Relaxed structures from a DFT study of the hcp Ru(0001) / 3.5 C atoms per nm² / hcp Ru(0001) junction

They can include metastable forms and reference structures, such as a clean host or a free molecule. Learned potentials proposed many of the starting structures, and made any amorphous part.

The stack (C2Ru90), relaxed in r2SCAN under constraints:
92
Lattice="8.1127 0 0 -4.0563 7.0258 0 0 0 33" pbc="T T F"
Ru 0 1.561 6.5
Ru 2.704 1.561 6.5
Ru 5.408 1.561 6.5
Ru -1.352 3.903 6.5
Ru 1.352 3.903 6.5
Ru 4.056 3.903 6.5
Ru -2.704 6.245 6.5
Ru 0 6.245 6.5
Ru 2.704 6.245 6.5
Ru 0 0 8.631
Ru 2.704 0 8.631
Ru 5.408 0 8.631
Ru -1.352 2.342 8.631
Ru 1.352 2.342 8.631
Ru 4.056 2.342 8.631
Ru -2.704 4.684 8.631
Ru 0 4.684 8.631
Ru 2.704 4.684 8.631
Ru 1.351 3.904 10.74
Ru 4.057 3.904 10.74
Ru 2.704 6.247 10.741
Ru 0 1.562 10.762
Ru 2.704 1.561 10.757
Ru 5.408 1.562 10.762
Ru -1.352 3.905 10.762
Ru -2.704 6.247 10.757
Ru -0.001 6.247 10.757
Ru 2.704 4.685 12.846
Ru 2.704 0.001 12.871
Ru -1.353 2.342 12.852
Ru 1.357 2.341 12.904
Ru 4.05 2.341 12.904
Ru -2.705 4.69 12.904
Ru 0 4.69 12.904
Ru -4.053 7.023 12.906
Ru 1.348 7.023 12.906
Ru 0.086 1.515 15.017
Ru 5.321 1.515 15.017
Ru 1.298 3.876 14.998
Ru 4.109 3.876 14.998
Ru -1.353 4.006 15.018
Ru 2.704 6.309 14.999
Ru 2.704 1.541 15.07
Ru -2.683 6.262 15.071
Ru -0.022 6.262 15.071
C -1.353 2.345 16.189
C 2.703 4.686 16.201
Ru 1.373 0.769 17.319
Ru 4.034 0.769 17.319
Ru -1.353 5.49 17.32
Ru 6.76 0.722 17.391
Ru 2.703 3.025 17.372
Ru 0.052 3.155 17.392
Ru 5.355 3.155 17.392
Ru 1.264 5.516 17.373
Ru 4.142 5.516 17.373
Ru 0.003 0.008 19.485
Ru 2.703 0.005 19.519
Ru 5.404 0.008 19.485
Ru -1.353 2.347 19.544
Ru 1.35 2.341 19.486
Ru 4.056 2.341 19.486
Ru -2.7 4.69 19.486
Ru -0.007 4.69 19.486
Ru 2.703 4.689 19.538
Ru 1.352 0.784 21.633
Ru 4.054 0.784 21.633
Ru 6.759 0.784 21.649
Ru 0 3.127 21.65
Ru 2.703 3.126 21.628
Ru 5.406 3.127 21.65
Ru -1.353 5.47 21.633
Ru 1.351 5.469 21.628
Ru 4.055 5.469 21.628
Ru -0.001 0.005 23.759
Ru 2.703 0.005 23.759
Ru 5.407 0.005 23.759
Ru -1.353 2.347 23.759
Ru 1.351 2.347 23.759
Ru 4.055 2.347 23.759
Ru -2.706 4.689 23.759
Ru -0.001 4.689 23.759
Ru 2.703 4.689 23.759
Ru 1.351 0.786 25.89
Ru 4.055 0.786 25.89
Ru 6.759 0.786 25.89
Ru -0.001 3.128 25.89
Ru 2.703 3.128 25.89
Ru 5.407 3.128 25.89
Ru -1.353 5.47 25.89
Ru 1.351 5.47 25.89
Ru 4.055 5.47 25.89

The stack (C2Ru89), relaxed in r2SCAN under constraints:
91
Lattice="8.1127 0 0 -4.0563 7.0258 0 0 0 33" pbc="T T F"
Ru 0 1.561 6.5
Ru 2.704 1.561 6.5
Ru 5.408 1.561 6.5
Ru -1.352 3.903 6.5
Ru 1.352 3.903 6.5
Ru 4.056 3.903 6.5
Ru -2.704 6.245 6.5
Ru 0 6.245 6.5
Ru 2.704 6.245 6.5
Ru 0 0 8.631
Ru 2.704 0 8.631
Ru 5.408 0 8.631
Ru -1.352 2.342 8.631
Ru 1.352 2.342 8.631
Ru 4.056 2.342 8.631
Ru -2.704 4.684 8.631
Ru 0 4.684 8.631
Ru 2.704 4.684 8.631
Ru 0.007 1.561 10.738
Ru 2.701 1.561 10.745
Ru -1.356 3.904 10.741
Ru 4.056 3.898 10.745
Ru -2.707 6.245 10.749
Ru -0.003 6.249 10.742
Ru 2.705 6.248 10.747
Ru 5.407 1.559 10.762
Ru 1.355 3.901 10.75
Ru 1.34 7.011 12.845
Ru 2.7 0.006 12.896
Ru 8.097 0.012 12.887
Ru 1.354 2.35 12.89
Ru 4.079 2.32 12.942
Ru -1.359 2.37 12.91
Ru -2.711 4.704 12.878
Ru 0.004 4.69 12.884
Ru 2.708 4.69 12.902
C 5.433 2.228 14.56
Ru 0.045 1.559 15.036
Ru 2.651 1.557 15.033
Ru 1.349 3.918 15.03
Ru 4.078 3.874 15.036
Ru -1.346 3.969 15.026
Ru -2.73 6.248 15.031
Ru -0.046 6.225 15.026
Ru 2.677 6.3 15.026
C 5.982 1.27 15.485
Ru 5.383 0.057 17.109
Ru -1.346 2.35 17.141
Ru 2.698 4.714 17.147
Ru 0 0.012 17.17
Ru 2.692 0.022 17.152
Ru 1.344 2.37 17.165
Ru 4.025 2.363 17.202
Ru -0.006 4.709 17.16
Ru 5.396 4.694 17.162
Ru -0.014 1.586 19.3
Ru 2.688 1.583 19.299
Ru 5.391 1.587 19.276
Ru -1.362 3.935 19.304
Ru 1.339 3.931 19.288
Ru 4.042 3.929 19.291
Ru -2.721 6.267 19.291
Ru -0.017 6.267 19.295
Ru 2.683 6.273 19.297
Ru 2.69 0.027 21.428
Ru 5.391 0.028 21.43
Ru 8.097 0.025 21.43
Ru -1.368 2.369 21.433
Ru 1.338 2.368 21.438
Ru 4.041 2.368 21.441
Ru -0.014 4.711 21.438
Ru 2.69 4.712 21.436
Ru 5.392 4.708 21.431
Ru -0.015 1.586 23.553
Ru 2.69 1.586 23.553
Ru 5.394 1.586 23.553
Ru -1.367 3.928 23.553
Ru 1.338 3.928 23.553
Ru 4.042 3.928 23.553
Ru -2.719 6.27 23.553
Ru -0.015 6.27 23.553
Ru 2.69 6.27 23.553
Ru -0.015 0.025 25.684
Ru 2.69 0.025 25.684
Ru 5.394 0.025 25.684
Ru -1.367 2.367 25.684
Ru 1.338 2.367 25.684
Ru 4.042 2.367 25.684
Ru -2.719 4.709 25.684
Ru -0.015 4.709 25.684
Ru 2.69 4.709 25.684

The stack (C2Ru90), relaxed in r2SCAN under constraints:
92
Lattice="8.1127 0 0 -4.0563 7.0258 0 0 0 33" pbc="T T F"
Ru 0 1.561 6.5
Ru 2.704 1.561 6.5
Ru 5.408 1.561 6.5
Ru -1.352 3.903 6.5
Ru 1.352 3.903 6.5
Ru 4.056 3.903 6.5
Ru -2.704 6.245 6.5
Ru 0 6.245 6.5
Ru 2.704 6.245 6.5
Ru 0 0 8.631
Ru 2.704 0 8.631
Ru 5.408 0 8.631
Ru -1.352 2.342 8.631
Ru 1.352 2.342 8.631
Ru 4.056 2.342 8.631
Ru -2.704 4.684 8.631
Ru 0 4.684 8.631
Ru 2.704 4.684 8.631
Ru 0.001 1.558 10.762
Ru 2.706 1.56 10.755
Ru 5.408 1.56 10.755
Ru -1.354 3.904 10.762
Ru 1.356 3.904 10.762
Ru 4.057 3.905 10.754
Ru -2.705 6.245 10.754
Ru 0.001 6.247 10.755
Ru 2.706 6.245 10.754
Ru -1.352 2.342 12.875
Ru 1.354 2.342 12.874
Ru 4.058 2.353 12.899
Ru 0.001 4.686 12.875
Ru 2.717 4.691 12.891
Ru 5.398 4.691 12.891
Ru -1.358 7.022 12.899
Ru 1.361 7.022 12.899
Ru 4.058 7.013 12.891
Ru 0.002 1.514 15.015
Ru 2.684 1.573 15.008
Ru 5.433 1.574 15.008
Ru -1.392 3.928 15.013
Ru 1.397 3.928 15.013
Ru 0.002 6.221 15.009
Ru 4.058 3.921 15.055
Ru -2.717 6.236 15.054
Ru 2.721 6.236 15.054
C 4.059 0.781 16.321
C 0.003 3.123 16.302
Ru 2.736 4.702 17.26
Ru 5.382 4.701 17.26
Ru 4.059 6.993 17.259
Ru 1.422 2.304 17.387
Ru 6.696 2.304 17.387
Ru 4.059 2.465 17.362
Ru 0.003 4.761 17.386
Ru -1.457 6.964 17.362
Ru 1.463 6.965 17.362
Ru 1.349 0.776 19.484
Ru 4.06 0.78 19.54
Ru 6.771 0.776 19.484
Ru 0.004 3.122 19.544
Ru 2.708 3.13 19.485
Ru 5.412 3.13 19.485
Ru -1.355 5.46 19.484
Ru 1.363 5.46 19.484
Ru 4.06 5.464 19.511
Ru 2.708 0 21.624
Ru 5.414 0 21.624
Ru -1.349 2.341 21.647
Ru 1.359 2.341 21.647
Ru 4.061 2.344 21.624
Ru -2.701 4.685 21.63
Ru 0.005 4.687 21.647
Ru 2.71 4.685 21.63
Ru -4.052 7.024 21.631
Ru 1.357 0.781 23.753
Ru 4.062 0.781 23.753
Ru 6.766 0.781 23.753
Ru 0.005 3.123 23.753
Ru 2.709 3.123 23.753
Ru 5.414 3.123 23.753
Ru -1.347 5.465 23.753
Ru 1.357 5.465 23.753
Ru 4.062 5.465 23.753
Ru 0.005 0 25.884
Ru 2.709 0 25.884
Ru 5.414 0 25.884
Ru -1.347 2.342 25.884
Ru 1.357 2.342 25.884
Ru 4.062 2.342 25.884
Ru -2.699 4.684 25.884
Ru 0.005 4.684 25.884
Ru 2.709 4.684 25.884

The stack (C2Ru90), relaxed in r2SCAN under constraints:
92
Lattice="8.1127 0 0 -4.0563 7.0258 0 0 0 33" pbc="T T F"
Ru 0 1.561 6.5
Ru 2.704 1.561 6.5
Ru 5.408 1.561 6.5
Ru -1.352 3.903 6.5
Ru 1.352 3.903 6.5
Ru 4.056 3.903 6.5
Ru -2.704 6.245 6.5
Ru 0 6.245 6.5
Ru 2.704 6.245 6.5
Ru 0 0 8.631
Ru 2.704 0 8.631
Ru 5.408 0 8.631
Ru -1.352 2.342 8.631
Ru 1.352 2.342 8.631
Ru 4.056 2.342 8.631
Ru -2.704 4.684 8.631
Ru 0 4.684 8.631
Ru 2.704 4.684 8.631
Ru 5.408 1.561 10.749
Ru -1.352 3.906 10.744
Ru 1.352 3.905 10.739
Ru 4.056 3.906 10.744
Ru 0.001 1.56 10.759
Ru 2.703 1.56 10.759
Ru -2.704 6.247 10.777
Ru 0 6.246 10.756
Ru 2.704 6.246 10.756
Ru -1.352 2.342 12.865
Ru 1.352 2.349 12.902
Ru 4.055 2.342 12.865
Ru -2.705 4.686 12.9
Ru 0.003 4.687 12.885
Ru 2.7 4.687 12.885
Ru -1.35 7.021 12.888
Ru 1.352 7.017 12.901
Ru 4.053 7.021 12.888
Ru 0.076 1.521 15.005
Ru 2.627 1.521 15.005
Ru 5.408 1.508 14.982
Ru -1.336 4.002 15.002
Ru 1.352 3.956 15.042
Ru 4.039 4.002 15.002
Ru -2.705 6.242 15.104
Ru 0.016 6.214 15.072
Ru 2.687 6.214 15.072
C -1.291 2.354 16.194
C 3.994 2.354 16.194
Ru 1.351 0.753 17.346
Ru -1.369 5.521 17.317
Ru 1.351 5.493 17.285
Ru 4.072 5.521 17.317
Ru 4.038 0.707 17.386
Ru 6.777 0.707 17.386
Ru 0.076 3.188 17.384
Ru 2.627 3.188 17.384
Ru 5.408 3.201 17.407
Ru 0.002 0.022 19.503
Ru 2.7 0.022 19.503
Ru 5.407 0.023 19.489
Ru -1.352 2.366 19.524
Ru 1.351 2.36 19.487
Ru 4.054 2.366 19.524
Ru -2.705 4.718 19.487
Ru -0.004 4.714 19.501
Ru 2.706 4.714 19.501
Ru 1.351 0.804 21.649
Ru 4.055 0.803 21.645
Ru 6.76 0.803 21.645
Ru 0 3.149 21.629
Ru 2.701 3.149 21.629
Ru 5.407 3.148 21.64
Ru -1.354 5.488 21.633
Ru 1.351 5.488 21.611
Ru 4.055 5.488 21.633
Ru -0.001 0.025 23.758
Ru 2.703 0.025 23.758
Ru 5.407 0.025 23.758
Ru -1.354 2.367 23.758
Ru 1.351 2.367 23.758
Ru 4.055 2.367 23.758
Ru -2.706 4.709 23.758
Ru -0.001 4.709 23.758
Ru 2.703 4.709 23.758
Ru 1.351 0.806 25.889
Ru 4.055 0.806 25.889
Ru 6.759 0.806 25.889
Ru -0.001 3.147 25.889
Ru 2.703 3.147 25.889
Ru 5.407 3.147 25.889
Ru -1.354 5.489 25.889
Ru 1.351 5.489 25.889
Ru 4.055 5.489 25.889

The stack (C2Ru90), relaxed in r2SCAN under constraints:
92
Lattice="8.1127 0 0 -4.0563 7.0258 0 0 0 33" pbc="T T F"
Ru 0 1.561 6.5
Ru 2.704 1.561 6.5
Ru 5.408 1.561 6.5
Ru -1.352 3.903 6.5
Ru 1.352 3.903 6.5
Ru 4.056 3.903 6.5
Ru -2.704 6.245 6.5
Ru 0 6.245 6.5
Ru 2.704 6.245 6.5
Ru 0 0 8.631
Ru 2.704 0 8.631
Ru 5.408 0 8.631
Ru -1.352 2.342 8.631
Ru 1.352 2.342 8.631
Ru 4.056 2.342 8.631
Ru -2.704 4.684 8.631
Ru 0 4.684 8.631
Ru 2.704 4.684 8.631
Ru -0.002 1.565 10.752
Ru 2.705 1.564 10.755
Ru 5.412 1.565 10.752
Ru -1.351 3.897 10.755
Ru 1.351 3.899 10.757
Ru 4.059 3.899 10.757
Ru -2.704 6.24 10.756
Ru 0.001 6.24 10.756
Ru 2.705 6.245 10.763
Ru 2.706 0.011 12.846
Ru 0.012 0.014 12.877
Ru 5.4 0.014 12.877
Ru -1.351 2.34 12.909
Ru 1.353 2.329 12.887
Ru 4.058 2.329 12.887
Ru -2.694 4.672 12.899
Ru -0.008 4.672 12.899
Ru 2.706 4.669 12.889
Ru 1.344 3.838 15.02
Ru 4.069 3.838 15.02
Ru -1.35 3.869 15.048
Ru -2.654 6.265 15.01
Ru -0.045 6.265 15.01
Ru 2.707 6.289 14.992
Ru 2.707 1.54 15.071
Ru 0.007 1.568 15.053
Ru 5.406 1.568 15.053
C 1.3 5.477 16.29
C 4.114 5.477 16.29
Ru 6.764 2.307 17.215
Ru 2.708 0.028 17.317
Ru 1.379 2.276 17.26
Ru 4.036 2.276 17.26
Ru 0.021 0.1 17.38
Ru 5.394 0.1 17.38
Ru -2.617 4.6 17.369
Ru -0.081 4.6 17.369
Ru 2.707 4.586 17.407
Ru 1.362 0.756 19.499
Ru 4.055 0.756 19.499
Ru 6.765 0.757 19.49
Ru 0.007 3.085 19.497
Ru 2.708 3.08 19.487
Ru 5.41 3.085 19.497
Ru -1.348 5.437 19.479
Ru 1.354 5.434 19.523
Ru 4.063 5.434 19.523
Ru 1.357 2.311 21.628
Ru 4.061 2.311 21.628
Ru 6.765 2.312 21.609
Ru 0.003 4.65 21.624
Ru 5.415 4.65 21.624
Ru 2.709 4.65 21.631
Ru -1.347 6.994 21.644
Ru 1.356 6.998 21.639
Ru 4.062 6.998 21.639
Ru 1.358 0.749 23.749
Ru 4.062 0.749 23.749
Ru 6.766 0.749 23.749
Ru 0.006 3.09 23.749
Ru 2.71 3.09 23.749
Ru 5.414 3.09 23.749
Ru -1.347 5.432 23.749
Ru 1.358 5.432 23.749
Ru 4.062 5.432 23.749
Ru 1.358 2.31 25.88
Ru 4.062 2.31 25.88
Ru 6.766 2.31 25.88
Ru 0.006 4.652 25.88
Ru 2.71 4.652 25.88
Ru 5.414 4.652 25.88
Ru -1.347 6.994 25.88
Ru 1.358 6.994 25.88
Ru 4.062 6.994 25.88

The stack (C2Ru90), relaxed in r2SCAN under constraints:
92
Lattice="8.1127 0 0 -4.0563 7.0258 0 0 0 33" pbc="T T F"
Ru 0 1.561 6.5
Ru 2.704 1.561 6.5
Ru 5.408 1.561 6.5
Ru -1.352 3.903 6.5
Ru 1.352 3.903 6.5
Ru 4.056 3.903 6.5
Ru -2.704 6.245 6.5
Ru 0 6.245 6.5
Ru 2.704 6.245 6.5
Ru 0 0 8.631
Ru 2.704 0 8.631
Ru 5.408 0 8.631
Ru -1.352 2.342 8.631
Ru 1.352 2.342 8.631
Ru 4.056 2.342 8.631
Ru -2.704 4.684 8.631
Ru 0 4.684 8.631
Ru 2.704 4.684 8.631
Ru 5.41 1.549 10.743
Ru 0.011 1.552 10.731
Ru 2.695 1.555 10.737
Ru -1.343 3.905 10.74
Ru 4.046 3.912 10.747
Ru -2.708 6.26 10.729
Ru 1.351 3.907 10.76
Ru 0.004 6.247 10.754
Ru 2.702 6.249 10.753
Ru -2.694 4.767 12.849
Ru 0.002 0 12.941
Ru -1.278 2.297 12.873
Ru 1.344 2.33 12.922
Ru 3.985 2.305 12.869
Ru 0.008 4.704 12.888
Ru 2.676 4.71 12.901
Ru -1.355 7.014 12.909
Ru 1.351 6.999 12.912
C 5.424 3.113 14.002
Ru -0.001 1.533 15.11
Ru 2.682 1.463 15.079
Ru 5.428 1.46 15.14
Ru 1.281 3.948 15.052
Ru 4.055 4.005 15.108
Ru 0 6.239 15.108
Ru -2.7 6.273 15.133
Ru 2.697 6.275 15.088
Ru -1.287 3.95 15.168
C 2.686 3.114 16.21
Ru 8.109 0.001 17.271
Ru 1.271 2.296 17.336
Ru 4.132 2.302 17.34
Ru 6.765 2.331 17.287
Ru -2.681 4.709 17.31
Ru -0.008 4.704 17.325
Ru -1.352 7.001 17.298
Ru 1.353 7.015 17.306
Ru 2.691 4.773 17.359
Ru -1.351 3.906 19.434
Ru 4.064 3.91 19.448
Ru -2.702 6.247 19.443
Ru -0.006 6.245 19.441
Ru -0.014 1.549 19.47
Ru 2.701 1.547 19.454
Ru 5.418 1.552 19.463
Ru 1.342 3.903 19.457
Ru 2.707 6.261 19.471
Ru -1.355 2.346 21.59
Ru 1.351 2.339 21.587
Ru 4.057 2.341 21.585
Ru -2.702 4.684 21.589
Ru -0.003 4.684 21.591
Ru 2.704 4.683 21.588
Ru -4.052 7.023 21.593
Ru -1.353 7.022 21.591
Ru 1.349 7.022 21.594
Ru -0.001 1.56 23.711
Ru 2.704 1.56 23.711
Ru 5.408 1.56 23.711
Ru -1.353 3.902 23.711
Ru 1.351 3.902 23.711
Ru 4.056 3.902 23.711
Ru -2.705 6.244 23.711
Ru -0.001 6.244 23.711
Ru 2.704 6.244 23.711
Ru 1.351 2.34 25.842
Ru 4.056 2.34 25.842
Ru 6.76 2.34 25.842
Ru -0.001 4.682 25.842
Ru 2.704 4.682 25.842
Ru 5.408 4.682 25.842
Ru -1.353 7.024 25.842
Ru 1.351 7.024 25.842
Ru 4.056 7.024 25.842

The stack (C2Ru90), relaxed in r2SCAN under constraints:
92
Lattice="8.1127 0 0 -4.0563 7.0258 0 0 0 33" pbc="T T F"
Ru 0 1.561 6.5
Ru 2.704 1.561 6.5
Ru 5.408 1.561 6.5
Ru -1.352 3.903 6.5
Ru 1.352 3.903 6.5
Ru 4.056 3.903 6.5
Ru -2.704 6.245 6.5
Ru 0 6.245 6.5
Ru 2.704 6.245 6.5
Ru 0 0 8.631
Ru 2.704 0 8.631
Ru 5.408 0 8.631
Ru -1.352 2.342 8.631
Ru 1.352 2.342 8.631
Ru 4.056 2.342 8.631
Ru -2.704 4.684 8.631
Ru 0 4.684 8.631
Ru 2.704 4.684 8.631
Ru 2.696 1.566 10.743
Ru 5.417 1.566 10.743
Ru 4.056 3.912 10.727
Ru -2.711 6.242 10.728
Ru 0 6.236 10.743
Ru 2.711 6.242 10.728
Ru 0 1.564 10.759
Ru -1.351 3.903 10.759
Ru 1.351 3.903 10.759
Ru -1.338 2.35 12.901
Ru 1.338 2.35 12.901
Ru 4.056 2.426 12.875
Ru 0 4.669 12.9
Ru 2.723 4.694 12.906
Ru 5.389 4.694 12.906
Ru -1.425 6.984 12.875
Ru 1.425 6.984 12.875
Ru 4.056 7.003 12.907
C 4.056 0.78 13.997
Ru 0 1.478 15.048
Ru -1.425 3.946 15.046
Ru 1.425 3.946 15.046
Ru 4.056 3.938 15.137
Ru -2.734 6.227 15.137
Ru 2.733 6.227 15.137
Ru 2.654 1.589 15.154
Ru 5.458 1.589 15.154
Ru 0 6.188 15.155
C 0 3.123 16.183
Ru 4.056 2.348 17.289
Ru 2.726 4.699 17.3
Ru 5.386 4.699 17.3
Ru -1.358 7.024 17.29
Ru 1.357 7.024 17.29
Ru 4.056 7 17.299
Ru 1.408 2.311 17.367
Ru 6.704 2.311 17.367
Ru 0 4.748 17.366
Ru 4.056 3.908 19.446
Ru -2.709 6.243 19.447
Ru 2.708 6.243 19.447
Ru 0 1.545 19.459
Ru 2.716 1.554 19.473
Ru 5.396 1.554 19.473
Ru -1.367 3.912 19.459
Ru 1.366 3.912 19.459
Ru 0 6.26 19.472
Ru 1.352 2.342 21.595
Ru 4.056 2.346 21.596
Ru 6.76 2.342 21.595
Ru -0.001 4.684 21.594
Ru 2.708 4.686 21.597
Ru 5.404 4.686 21.597
Ru -1.356 7.024 21.595
Ru 1.355 7.024 21.595
Ru 4.056 7.021 21.597
Ru -0.001 1.561 23.717
Ru 2.704 1.561 23.717
Ru 5.408 1.561 23.717
Ru -1.353 3.903 23.717
Ru 1.352 3.903 23.717
Ru 4.056 3.903 23.717
Ru -2.705 6.245 23.717
Ru -0.001 6.245 23.717
Ru 2.704 6.245 23.717
Ru -0.001 0 25.848
Ru 2.704 0 25.848
Ru 5.408 0 25.848
Ru -1.353 2.342 25.848
Ru 1.352 2.342 25.848
Ru 4.056 2.342 25.848
Ru -2.705 4.684 25.848
Ru -0.001 4.684 25.848
Ru 2.704 4.684 25.848

The stack (C2Ru90), relaxed in r2SCAN under constraints:
92
Lattice="8.1127 0 0 -4.0563 7.0258 0 0 0 33" pbc="T T F"
Ru 0 1.561 6.5
Ru 2.704 1.561 6.5
Ru 5.408 1.561 6.5
Ru -1.352 3.903 6.5
Ru 1.352 3.903 6.5
Ru 4.056 3.903 6.5
Ru -2.704 6.245 6.5
Ru 0 6.245 6.5
Ru 2.704 6.245 6.5
Ru 0 0 8.631
Ru 2.704 0 8.631
Ru 5.408 0 8.631
Ru -1.352 2.342 8.631
Ru 1.352 2.342 8.631
Ru 4.056 2.342 8.631
Ru -2.704 4.684 8.631
Ru 0 4.684 8.631
Ru 2.704 4.684 8.631
Ru 2.706 1.56 10.746
Ru 0 1.564 10.76
Ru 5.408 1.56 10.755
Ru -1.354 3.903 10.752
Ru 1.35 3.902 10.759
Ru 4.056 3.899 10.753
Ru -2.701 6.247 10.753
Ru 0.001 6.246 10.754
Ru 2.702 6.246 10.761
Ru 2.708 0 12.898
Ru 5.408 0.002 12.892
Ru 1.363 2.337 12.892
Ru 4.059 2.341 12.898
Ru 6.752 2.339 12.896
Ru 0 4.696 12.897
Ru 2.708 4.689 12.88
Ru 5.386 4.698 12.866
Ru 4.055 7.021 12.88
Ru 0.015 1.504 15.015
Ru 2.73 1.547 15.002
Ru 5.412 1.544 15.037
Ru -1.418 3.941 14.978
Ru 1.41 3.921 15.014
Ru 4.06 3.909 15.043
Ru -2.707 6.24 15.043
Ru 2.722 6.236 15.038
Ru 0.018 6.252 15.036
C -0.102 3.182 16.221
Ru 4.174 2.398 17.149
Ru -1.34 6.898 17.149
Ru 1.432 6.981 17.198
Ru 1.377 2.33 17.254
Ru 2.76 4.726 17.252
Ru 5.379 4.704 17.307
Ru 4.05 6.958 17.252
Ru 6.692 2.262 17.359
Ru 0.038 4.786 17.358
C 2.857 1.474 18.292
Ru 1.349 0.738 19.5
Ru 4.166 0.719 19.539
Ru 6.808 0.749 19.473
Ru 0.024 3.109 19.512
Ru 2.74 3.147 19.501
Ru 5.458 3.113 19.477
Ru -1.318 5.429 19.478
Ru 1.404 5.442 19.472
Ru 4.089 5.447 19.481
Ru -1.304 2.317 21.627
Ru 1.394 2.321 21.633
Ru 4.116 2.319 21.63
Ru -2.654 4.658 21.633
Ru 0.049 4.66 21.627
Ru 2.759 4.663 21.642
Ru -4.007 6.994 21.642
Ru -1.3 6.99 21.63
Ru 1.423 6.988 21.655
Ru 1.404 0.754 23.748
Ru 4.109 0.754 23.748
Ru 6.813 0.754 23.748
Ru 0.052 3.096 23.748
Ru 2.756 3.096 23.748
Ru 5.461 3.096 23.748
Ru -1.3 5.437 23.748
Ru 1.404 5.437 23.748
Ru 4.109 5.437 23.748
Ru -1.3 2.315 25.879
Ru 1.404 2.315 25.879
Ru 4.109 2.315 25.879
Ru -2.652 4.657 25.879
Ru 0.052 4.657 25.879
Ru 2.756 4.657 25.879
Ru -4.004 6.999 25.879
Ru -1.3 6.999 25.879
Ru 1.404 6.999 25.879

The stack (C2Ru90), relaxed in r2SCAN under constraints:
92
Lattice="8.1127 0 0 -4.0563 7.0258 0 0 0 33" pbc="T T F"
Ru 0 1.561 6.5
Ru 2.704 1.561 6.5
Ru 5.408 1.561 6.5
Ru -1.352 3.903 6.5
Ru 1.352 3.903 6.5
Ru 4.056 3.903 6.5
Ru -2.704 6.245 6.5
Ru 0 6.245 6.5
Ru 2.704 6.245 6.5
Ru 0 0 8.631
Ru 2.704 0 8.631
Ru 5.408 0 8.631
Ru -1.352 2.342 8.631
Ru 1.352 2.342 8.631
Ru 4.056 2.342 8.631
Ru -2.704 4.684 8.631
Ru 0 4.684 8.631
Ru 2.704 4.684 8.631
Ru -0.003 1.568 10.748
Ru 2.705 1.565 10.748
Ru 5.412 1.568 10.748
Ru -1.352 3.898 10.754
Ru 1.35 3.898 10.757
Ru 4.059 3.898 10.757
Ru -2.703 6.238 10.752
Ru -0.001 6.238 10.752
Ru 2.705 6.245 10.757
Ru 0.016 0.014 12.859
Ru 2.705 0.01 12.852
Ru 5.395 0.014 12.859
Ru -1.351 2.341 12.911
Ru 1.354 2.325 12.881
Ru 4.056 2.325 12.881
Ru -2.695 4.671 12.902
Ru -0.007 4.671 12.902
Ru 2.705 4.67 12.882
Ru 1.339 3.803 15.028
Ru 4.073 3.803 15.028
Ru -2.642 6.28 15.028
Ru -0.058 6.28 15.028
Ru 2.706 6.34 14.973
Ru 2.706 1.543 15.104
Ru 0.006 1.574 15.078
Ru 5.406 1.574 15.078
Ru -1.35 3.859 15.057
C 1.336 5.445 16.175
C 4.076 5.445 16.175
Ru 6.763 2.322 17.246
Ru 2.707 0.006 17.294
Ru 0.018 0.062 17.323
Ru 5.396 0.062 17.323
Ru 1.35 2.29 17.272
Ru 4.063 2.29 17.272
Ru -2.642 4.611 17.323
Ru -0.058 4.611 17.322
Ru 2.707 4.551 17.377
Ru 2.708 1.524 19.439
Ru -2.692 6.22 19.449
Ru -0.005 6.22 19.449
Ru 0.002 1.54 19.47
Ru 5.413 1.54 19.47
Ru -1.349 3.855 19.499
Ru 1.341 3.85 19.491
Ru 4.074 3.85 19.491
Ru 2.708 6.22 19.469
Ru 1.359 2.297 21.603
Ru 4.057 2.297 21.603
Ru 6.764 2.3 21.603
Ru 2.708 4.646 21.593
Ru 0.003 4.652 21.598
Ru 5.413 4.652 21.598
Ru -1.348 6.992 21.597
Ru 1.354 6.993 21.594
Ru 4.062 6.993 21.594
Ru 0.004 1.523 23.72
Ru 2.709 1.523 23.72
Ru 5.413 1.523 23.72
Ru -1.348 3.865 23.72
Ru 1.357 3.865 23.72
Ru 4.061 3.865 23.72
Ru -2.7 6.207 23.72
Ru 0.004 6.207 23.72
Ru 2.709 6.207 23.72
Ru 1.356 2.304 25.851
Ru 4.061 2.304 25.851
Ru 6.765 2.304 25.851
Ru 0.004 4.646 25.851
Ru 2.709 4.646 25.851
Ru 5.413 4.646 25.851
Ru -1.348 6.988 25.851
Ru 1.357 6.988 25.851
Ru 4.061 6.988 25.851
